Relaxed surfaces of PtZn2Ta4 (P6222)

Miller indices refer to the conventional cell with roughly a = 5.1 Å, c = 15.3 Å. A slab's termination, or an adsorbate's site, needn't be the most stable one. Unless it was free, the lattice is the bulk crystal's, which may come from another functional.

A (11-26) slab (18 Pt, 72 Ta and 36 Zn atoms), relaxed in r2SCAN:
126
Lattice="8.7671 0 0 0 21.5687 0 0 0 25.6891" pbc="T T F"
Zn 2.093 6.413 7.461
Zn 2.455 13.807 7.513
Zn 0.394 18.971 7.452
Ta 0.032 15.025 7.671
Zn 0.128 4.613 7.793
Pt 1.654 21.337 7.858
Ta 8.391 7.241 8.09
Ta 7.771 21.305 8.057
Pt 0.095 12.599 8.415
Ta 2.993 8.817 8.54
Ta 5.913 1.859 8.627
Ta 5.897 8.88 8.618
Ta 2.705 16.29 8.56
Ta 5.89 16.307 8.578
Ta 3.052 1.844 8.687
Zn 2.29 11.612 8.973
Ta 4.707 20.956 9.03
Ta 4.251 6.359 9.144
Ta 0.018 9.65 9.075
Zn 6.688 11.649 9.081
Zn 2.299 19.215 9.132
Ta 8.7 2.231 9.211
Pt 2.196 4.469 9.205
Zn 6.684 4.791 9.164
Ta 8.696 16.983 9.205
Pt 6.77 19.125 9.151
Ta 4.55 13.403 9.27
Pt 4.459 10.776 9.895
Zn 4.432 18.227 9.969
Ta 1.464 14.417 10.094
Ta 7.234 14.51 10.078
Zn 4.46 3.772 10.154
Ta 1.487 7.302 10.228
Ta 1.447 0.162 10.378
Ta 7.224 7.28 10.415
Ta 7.288 0.196 10.582
Ta 4.409 15.379 10.823
Pt 2.182 17.316 10.938
Ta 0.02 4.581 10.956
Zn 2.27 9.975 11.003
Ta 0.074 11.736 10.98
Zn 6.567 17.285 11.041
Ta 0.031 19.052 11.024
Ta 4.37 0.933 11.072
Pt 6.608 2.883 11.118
Ta 4.421 8.036 11.053
Zn 6.606 10.023 11.087
Zn 2.192 2.824 11.158
Ta 2.959 12.64 11.797
Ta 2.944 5.451 11.947
Pt 0.046 9.108 11.93
Ta 5.87 12.68 11.875
Zn 0.008 16.301 11.903
Ta 5.776 19.869 11.943
Ta 2.885 19.871 11.988
Zn 8.763 1.989 12.148
Ta 5.899 5.464 12.086
Zn 2.186 15.336 12.636
Pt 6.563 15.382 12.726
Ta 4.36 17.278 12.743
Zn 2.23 8.15 12.775
Ta 4.42 10.13 12.835
Ta 0.016 13.505 12.756
Ta 4.399 2.905 12.933
Ta 0.037 6.28 12.854
Zn 6.614 8.26 12.914
Ta 8.744 20.701 12.947
Pt 2.18 1.028 12.964
Zn 6.57 1.074 13.053
Zn 4.379 14.421 13.541
Ta 1.516 10.946 13.603
Ta 7.328 10.959 13.742
Ta 1.392 18.109 13.746
Ta 7.269 18.108 13.701
Zn 4.392 0.109 13.786
Ta 1.486 3.731 13.814
Pt 4.429 7.302 13.759
Ta 7.343 3.77 13.892
Zn 6.575 13.586 14.531
Zn 2.222 6.387 14.602
Ta 0.038 8.375 14.636
Pt 2.225 13.527 14.571
Ta 8.754 15.477 14.617
Zn 2.183 20.694 14.648
Ta 4.458 4.674 14.709
Zn 6.653 6.435 14.686
Ta 4.403 11.829 14.733
Ta 4.415 18.926 14.665
Pt 6.566 20.663 14.751
Ta 0.026 1.031 14.866
Ta 2.904 16.214 15.107
Ta 2.84 9.13 15.274
Ta 5.83 16.248 15.311
Ta 5.87 9.108 15.461
Zn 0.076 12.638 15.535
Ta 2.85 1.9 15.611
Ta 5.847 1.993 15.595
Zn 0.049 19.751 15.721
Pt 0.076 5.634 15.794
Ta 0.167 3.007 16.419
Ta 8.635 10.051 16.545
Zn 2.301 11.619 16.525
Pt 6.579 11.941 16.484
Ta 4.316 14.179 16.478
Pt 2.387 18.854 16.538
Ta 4.313 20.995 16.484
Zn 2.305 4.761 16.608
Ta 4.402 6.76 16.614
Zn 6.682 18.764 16.557
Zn 6.674 4.798 16.716
Ta 0.323 17.023 16.659
Ta 7.435 14.566 17.002
Ta 1.507 0.103 17.111
Ta 7.089 0.12 17.129
Ta 1.513 7.53 17.071
Ta 7.377 7.593 17.149
Ta 1.53 14.551 17.062
Pt 4.479 3.812 17.274
Ta 4.008 9.169 17.599
Ta 3.387 16.674 17.632
Pt 6.038 16.642 17.831
Zn 4.511 11.797 17.896
Ta 4.416 1.385 18.018
Zn 6.839 2.603 18.176
Zn 6.477 9.997 18.228
Zn 4.778 19.007 18.237

A (11-21) slab (15 Pt, 60 Ta and 30 Zn atoms), relaxed in r2SCAN with the first 37 atoms held:
105
Lattice="8.7671 0 0 4.3836 15.525 0 0 0 27.169" pbc="T T F"
Ta 8.767 7.942 11.396
Zn 4.384 9.253 11.612
Ta 8.767 10.557 11.828
Pt 2.192 4.006 12.028
Zn 6.575 4.01 12.028
Ta 5.849 11.77 12.021
Ta 11.685 11.767 12.035
Ta 8.767 12.98 12.228
Pt 4.384 14.287 12.444
Ta 4.384 0.07 12.66
Ta 1.465 1.28 12.867
Ta 7.302 1.282 12.853
Pt 6.575 9.043 12.86
Zn 10.959 9.04 12.86
Ta 4.384 2.492 13.06
Zn 8.767 3.796 13.276
Ta 4.384 5.107 13.492
Ta 7.314 6.318 13.692
Ta 10.22 6.318 13.692
Zn 6.575 14.077 13.692
Zn 10.959 14.085 13.693
Ta 4.384 7.53 13.893
Zn 8.767 8.841 14.109
Ta 4.384 10.145 14.325
Zn 2.192 3.597 14.525
Pt 6.575 3.593 14.525
Ta 7.302 11.355 14.532
Ta 10.232 11.357 14.518
Ta 4.384 12.567 14.725
Pt 8.767 13.875 14.941
Ta 4.384 15.182 15.157
Ta 2.918 0.87 15.35
Ta 5.849 0.867 15.364
Zn 6.575 8.627 15.357
Pt 10.959 8.631 15.357
Ta 8.767 2.08 15.557
Zn 4.384 3.384 15.773
Pt 8.771 0.112 7.524
Zn 11.132 9.817 7.774
Pt 6.351 9.765 7.906
Ta 4.423 0.813 7.995
Ta 1.6 2.047 8.062
Ta 7.211 2.13 8.131
Ta 4.351 3.225 8.246
Zn 8.838 4.701 8.191
Zn 6.549 14.784 8.615
Zn 11.009 14.788 8.62
Ta 4.416 5.894 8.727
Ta 7.322 7.158 8.9
Ta 10.233 7.191 8.931
Zn 8.758 9.738 8.907
Ta 4.418 8.353 9.007
Pt 6.614 4.484 9.324
Zn 2.196 4.475 9.4
Ta 4.413 10.921 9.425
Ta 7.284 12.125 9.642
Ta 10.27 12.133 9.647
Ta 4.382 13.348 9.784
Pt 8.774 14.443 9.812
Ta 8.766 0.461 10.196
Pt 10.92 9.477 10.349
Ta 5.847 1.658 10.415
Ta 2.889 1.764 10.402
Zn 6.635 9.477 10.404
Ta 8.788 2.91 10.525
Zn 4.432 4.182 10.823
Ta 8.772 5.522 10.981
Ta 2.926 6.667 11.192
Ta 5.851 6.767 11.21
Zn 6.6 14.523 11.187
Zn 10.939 14.517 11.196
Ta 8.739 4.67 16.023
Ta 5.841 5.862 16.177
Ta 2.92 5.97 16.196
Zn 6.551 13.637 16.186
Zn 11.001 13.632 16.19
Ta 8.751 7.098 16.405
Zn 4.427 8.455 16.564
Ta 8.8 9.721 16.837
Zn 6.622 3.14 16.986
Pt 2.144 3.158 17.04
Ta 11.65 10.87 17.007
Ta 5.864 10.975 16.997
Ta 8.785 12.173 17.236
Ta 8.782 14.825 17.544
Pt 4.403 13.754 17.611
Ta 1.513 0.489 17.751
Ta 7.273 0.493 17.762
Ta 4.398 1.718 17.957
Zn 10.949 8.144 17.972
Pt 6.593 8.144 18.06
Ta 4.408 4.275 18.388
Ta 10.232 5.426 18.447
Zn 8.75 2.872 18.486
Ta 7.304 5.46 18.494
Ta 4.399 6.736 18.658
Zn 6.749 13.269 18.73
Zn 10.85 13.278 18.728
Ta 4.308 9.421 19.145
Zn 8.824 7.917 19.193
Ta 7.265 10.44 19.189
Ta 10.275 10.555 19.225
Ta 4.444 11.852 19.356
Pt 6.343 2.877 19.489
Zn 2.358 2.774 19.616

A (21-30) slab (21 Pt, 84 Ta and 42 Zn atoms), relaxed in r2SCAN with the first 62 atoms held:
147
Lattice="13.392 0 0 0 15.3173 0 0 0 27.3262" pbc="T T F"
Ta 1.921 7.659 11.317
Ta 1.908 12.764 11.322
Pt 3.348 0 11.592
Zn 3.348 5.102 11.592
Zn 10.044 5.109 11.592
Zn 3.348 10.215 11.592
Pt 10.044 10.212 11.592
Zn 10.044 15.314 11.592
Ta 4.785 2.553 11.876
Ta 4.775 7.659 11.867
Ta 4.788 12.764 11.862
Zn 0.957 0.004 12.42
Ta 7.653 1.325 12.42
Ta 7.653 3.781 12.42
Pt 0.957 5.106 12.42
Ta 7.653 6.431 12.42
Ta 7.653 8.886 12.42
Zn 0.957 10.208 12.42
Ta 7.653 11.537 12.42
Ta 7.653 13.992 12.42
Ta 10.52 2.553 12.965
Ta 10.53 7.659 12.974
Ta 10.517 12.764 12.979
Pt 11.957 0 13.249
Zn 5.261 5.109 13.249
Zn 11.957 5.102 13.249
Pt 5.261 10.212 13.249
Zn 11.957 10.215 13.249
Zn 5.261 15.314 13.249
Ta 0.003 2.553 13.533
Ta 13.384 7.659 13.524
Ta 0.005 12.764 13.519
Zn 9.566 0.004 14.077
Ta 2.87 1.325 14.077
Ta 2.87 3.781 14.077
Pt 9.566 5.106 14.077
Ta 2.87 6.431 14.077
Ta 2.87 8.886 14.077
Zn 9.566 10.208 14.077
Ta 2.87 11.537 14.077
Ta 2.87 13.992 14.077
Ta 5.737 2.553 14.622
Ta 5.747 7.659 14.631
Ta 5.734 12.764 14.636
Pt 7.174 0 14.906
Zn 0.478 5.109 14.906
Zn 7.174 5.102 14.906
Pt 0.478 10.212 14.906
Zn 7.174 10.215 14.906
Zn 0.478 15.314 14.906
Ta 8.612 2.553 15.189
Ta 8.601 7.659 15.18
Ta 8.614 12.764 15.176
Zn 4.783 0.004 15.734
Ta 11.479 1.325 15.734
Ta 11.479 3.781 15.734
Pt 4.783 5.106 15.734
Ta 11.479 6.431 15.734
Ta 11.479 8.886 15.734
Zn 4.783 10.208 15.734
Ta 11.479 11.537 15.734
Ta 11.479 13.992 15.734
Zn 1.846 0.025 7.538
Pt 2.126 5.113 7.568
Zn 12.986 5.106 8.087
Zn 12.834 10.198 8.197
Zn 6.072 0.027 8.274
Pt 12.797 0.078 8.32
Ta 11.65 2.566 8.325
Ta 11.7 12.878 8.348
Ta 11.539 7.537 8.388
Ta 0.984 2.679 8.665
Ta 0.917 7.606 8.746
Ta 0.952 12.698 8.745
Zn 10.375 0.017 9.012
Zn 10.479 10.238 8.97
Pt 10.65 5.062 9.061
Ta 3.772 1.304 9.176
Ta 3.767 3.767 9.249
Ta 3.733 6.437 9.242
Ta 3.757 14.036 9.158
Ta 3.823 8.886 9.268
Ta 3.793 11.6 9.324
Pt 1.47 10.168 9.704
Ta 6.653 2.547 9.847
Zn 8.221 5.078 9.772
Zn 8.132 10.248 9.818
Ta 6.686 12.881 9.83
Ta 6.628 7.569 9.927
Pt 8.07 15.306 9.885
Zn 1.361 0.013 9.986
Zn 1.392 5.112 9.982
Ta 9.649 12.76 10.249
Ta 9.596 2.512 10.267
Ta 9.578 7.703 10.308
Pt 5.809 5.07 10.53
Zn 5.8 10.234 10.623
Zn 5.723 0.024 10.818
Ta 12.385 1.33 10.806
Ta 12.468 3.782 10.769
Ta 12.461 6.43 10.794
Ta 12.418 8.885 10.758
Ta 12.444 11.535 10.762
Ta 12.391 13.988 10.835
Ta 1.884 2.562 11.307
Ta 1.004 2.488 16.238
Ta 1.008 7.724 16.266
Ta 0.972 12.777 16.282
Zn 2.405 5.115 16.519
Zn 2.419 10.233 16.506
Pt 2.417 15.271 16.537
Pt 9.14 10.213 16.612
Zn 9.043 0.006 16.657
Zn 9.086 5.11 16.716
Ta 3.915 2.552 16.946
Ta 3.877 7.707 16.973
Ta 3.912 12.73 16.952
Ta 6.693 6.432 17.246
Ta 6.665 1.326 17.317
Ta 6.726 3.771 17.271
Ta 6.684 8.903 17.338
Zn 13.347 10.211 17.328
Ta 6.695 11.496 17.331
Ta 6.68 13.95 17.285
Pt 13.34 5.171 17.386
Zn 13.339 0.071 17.528
Ta 9.7 2.481 17.713
Ta 9.618 7.729 17.741
Ta 9.564 12.704 17.785
Pt 10.961 14.946 18.221
Ta 12.561 2.726 18.311
Zn 4.341 5.094 18.349
Ta 12.478 7.666 18.315
Pt 4.315 10.203 18.263
Zn 10.925 5.148 18.388
Ta 12.533 12.687 18.39
Zn 4.406 15.276 18.353
Zn 10.996 10.181 18.46
Ta 2.016 1.322 18.802
Ta 1.811 3.818 18.85
Ta 1.855 8.88 18.817
Ta 1.94 11.56 18.82
Ta 1.903 6.391 18.89
Ta 1.856 14.03 18.901
Zn 8.443 10.217 19.132
Pt 13.227 10.343 19.841
Zn 13.036 5.125 20.011
